Relaxed structures: I4/mcm TlInTe2(110) on P-6m2 InSe(0001)

1 cell of TlInTe2(110) on 3 of InSe(0001), with [1-11] along [1-100]; the film is strained by +0.1% and −3.6% in the plane and +1.5% along its normal. The learned potential PET-MAD placed the film on the substrate, for up to three pairs of terminations. DFT then relaxed up to 6 Å on each side of the interface, with the rest of the substrate held and the rest of the film rigid, and the same atoms of each slab alone.

The interface (32 In, 24 Se, 16 Te and 8 Tl atoms), relaxed in r2SCAN+rVV10:
80
Lattice="0 6.9732 0 -6.039 -3.4866 0 0 0 71.68" pbc="T T F"
Se -6.034 -3.48 7.215
Se -4.021 0.007 7.215
Se -2.008 3.493 7.215
In -6.034 -1.156 8.487
In -2.008 -1.156 8.487
In -4.021 2.331 8.487
In -2.013 -1.162 11.276
In -4.026 2.324 11.276
In 0 2.324 11.276
Se -4.026 0 12.544
Se 0 0 12.544
Se -2.013 3.487 12.544
Se -4.026 -2.324 15.666
Se -2.013 1.162 15.666
Se 0 4.649 15.666
In -4.026 0 16.934
In 0 0 16.934
In -2.013 3.487 16.934
In -4.026 0 19.721
In 0 0 19.721
In -2.013 3.487 19.721
Se -4.026 -2.324 20.989
Se -2.013 1.162 20.989
Se 0 4.649 20.989
Se -4.026 0 24.111
Se 0 0 24.111
Se -2.013 3.487 24.111
In -2.013 -1.162 25.379
In -4.026 2.324 25.379
In 0 2.324 25.379
In -2.013 -1.162 28.167
In -4.026 2.324 28.167
In 0 2.324 28.167
Se -4.026 0 29.434
Se 0 0 29.434
Se -2.013 3.487 29.434
Se -4.026 -2.324 32.556
Se -2.013 1.162 32.556
Se 0 4.649 32.556
In -4.021 -0.001 33.821
In 0 0.005 33.83
In -2.017 3.483 33.817
In -4.011 -0.015 36.61
In -0.008 0.013 36.626
In -2.027 3.455 36.6
Se -0.011 4.633 37.833
Se -2.019 1.155 37.917
Se -4.016 4.64 37.894
Tl -5.837 -0.896 40.776
Te -5.665 2.706 41.229
Te -3.817 -0.597 43.429
In -1.189 5.406 43.426
Te -1.583 2.607 43.502
In -4.209 3.587 43.459
Te -5.732 2.746 45.669
Tl -5.72 -0.738 46.514
Tl -2.699 1.003 46.515
Te -2.707 4.485 47.356
Te -4.61 0.833 49.578
Te -0.801 1.16 49.577
In -4.219 3.624 49.576
In -1.192 5.347 49.577
Te -2.707 4.484 51.798
Tl -5.719 -0.74 52.639
Tl -2.7 1.005 52.638
Te -5.726 2.742 53.48
Te -3.821 -0.583 55.701
Te -1.59 2.577 55.702
In -4.212 3.604 55.701
In -1.2 5.367 55.7
Te -5.726 2.74 57.922
Tl -5.72 -0.738 58.762
Tl -2.699 1.003 58.762
Te -2.711 4.481 59.629
Te -4.61 0.854 61.799
Te -0.804 1.131 61.815
In -4.215 3.659 61.866
In -1.2 5.306 61.857
Te -2.688 4.457 64.081
Tl -2.728 0.95 64.467

The strained slab of I4/mcm TlInTe2(110) alone (8 In, 16 Te and 8 Tl atoms), relaxed in r2SCAN+rVV10:
32
Lattice="0 6.9732 0 -6.039 -3.4866 0 0 0 38.4" pbc="T T F"
Tl -5.75 -0.789 7.372
Te -5.708 2.718 7.761
Te -3.822 -0.609 10.024
Te -1.59 2.6 10.04
In -4.219 3.566 9.983
In -1.194 5.405 9.974
Te -5.73 2.741 12.213
Tl -5.72 -0.735 13.075
Tl -2.7 1.006 13.075
Te -2.707 4.489 13.916
Te -4.61 0.837 16.139
Te -0.802 1.163 16.137
In -4.22 3.627 16.137
In -1.192 5.35 16.137
Te -2.707 4.487 18.359
Tl -5.719 -0.737 19.199
Tl -2.7 1.008 19.199
Te -5.727 2.745 20.04
Te -3.821 -0.58 22.261
Te -1.59 2.58 22.263
In -4.212 3.607 22.261
In -1.2 5.37 22.261
Te -5.726 2.743 24.483
Tl -5.72 -0.735 25.323
Tl -2.7 1.006 25.323
Te -2.711 4.484 26.189
Te -4.611 0.857 28.359
Te -0.805 1.134 28.376
In -4.216 3.662 28.426
In -1.2 5.31 28.417
Te -2.688 4.46 30.641
Tl -2.729 0.954 31.028
